Relaxed point defects in CaPt (Cmcm)

Each is one defect in a periodic cell, named by the atoms that it adds and removes. Nearby atoms may have rearranged, and its site needn't be the most stable one. Unless it was free, the lattice is the bulk crystal's, which may come from another functional.

One Ca vacancy (Ca23Pt24), relaxed in r2SCAN:
47
Lattice="0 10.5934 0 5.9143 -5.2967 8.7325 0 -21.1867 -17.465" pbc="T T T"
Pt 0 -16.457 -16.373
Ca 1.896 -17.444 -14.267
Ca 0 -12.029 -14.157
Pt 1.986 -20.455 -14.133
Pt 0 -15.012 -14.14
Ca 1.96 -14.383 -12
Pt 0 -6.128 -12.023
Pt 2.02 -11.384 -11.946
Ca 0 -9.109 -11.937
Pt 3.929 -15.158 -9.881
Pt 2.012 -9.79 -9.786
Ca 1.967 -6.781 -9.811
Pt 0 -4.485 -9.828
Ca 0 -1.5 -9.796
Ca 4.018 -12.148 -9.748
Ca 3.948 -19.59 -7.641
Pt 4.018 -16.529 -7.641
Ca 1.952 -14.405 -7.641
Pt 2.012 -11.423 -7.641
Ca 0 -9.101 -7.641
Pt 0 -6.118 -7.641
Ca 4.018 -12.148 -5.534
Pt 2.012 -9.79 -5.496
Ca 1.967 -6.781 -5.471
Pt 0 -4.485 -5.454
Ca 0 -1.5 -5.486
Pt 3.929 -15.158 -5.401
Ca 3.955 -9.086 -3.267
Ca 1.96 -3.79 -3.282
Pt 2.02 -0.791 -3.336
Ca 0 1.485 -3.345
Pt 0 4.466 -3.259
Pt 3.894 -6.088 -3.214
Pt 3.902 -4.493 -1.053
Ca 3.948 -1.484 -1.078
Pt 1.986 0.732 -1.149
Pt 0 6.175 -1.142
Ca 0 9.158 -1.125
Ca 1.896 3.742 -1.015
Ca 3.962 -9.108 1.092
Pt 3.902 -6.127 1.092
Ca 1.966 -3.7 1.092
Pt 1.897 -0.639 1.092
Pt 3.902 -4.493 3.237
Ca 3.948 -1.484 3.261
Pt 3.894 4.506 5.397
Ca 3.955 1.507 5.45
